Relaxed crystal structures

PbTiO4 (P2/c), relaxed in HSE06:
{"group": "P2/c", "cell": {"a": 4.768, "b": 5.737, "c": 5.132, "beta": 92.2}, "sites": [["Pb", "2f", 0.5, 0.6861, 0.25], ["Ti", "2e", 0, 0.1623, 0.25], ["O", "4g", 0.2134, 0.9013, 0.4414], ["O", "4g", 0.2582, 0.3783, 0.3994]]}

PbTiO4 (Cmmm), relaxed in HSE06:
{"group": "Cmmm", "cell": {"a": 6.748, "b": 6.797, "c": 3.137}, "sites": [["Ti", "2a", 0, 0, 0], ["Pb", "2c", 0.5, 0, 0.5], ["O", "4g", 0.2893, 0, 0], ["O", "4j", 0, 0.1791, 0.5]]}

SrCa2Ti2O7 (I4/mmm), relaxed in HSE06:
{"group": "I4/mmm", "cell": {"a": 3.862, "c": 19.552}, "sites": [["Sr", "2a", 0, 0, 0], ["Ca", "4e", 0, 0, 0.1855], ["Ti", "4e", 0, 0, 0.3976], ["O", "2b", 0, 0, 0.5], ["O", "4e", 0, 0, 0.3003], ["O", "8g", 0, 0.5, 0.1012]]}

CaTiO3 (Amm2), relaxed in HSE06:
{"group": "Amm2", "cell": {"a": 3.851, "b": 7.574, "c": 7.728}, "sites": [["Ca", "2a", 0, 0, 0], ["Ti", "4e", 0.5, 0.2432, 0.2729], ["Ca", "2a", 0, 0, 0.5264], ["O", "2b", 0.5, 0, 0.3488], ["O", "2b", 0.5, 0, 0.7411], ["O", "4d", 0, 0.2502, 0.2965], ["O", "4e", 0.5, 0.1952, 0.0432]]}
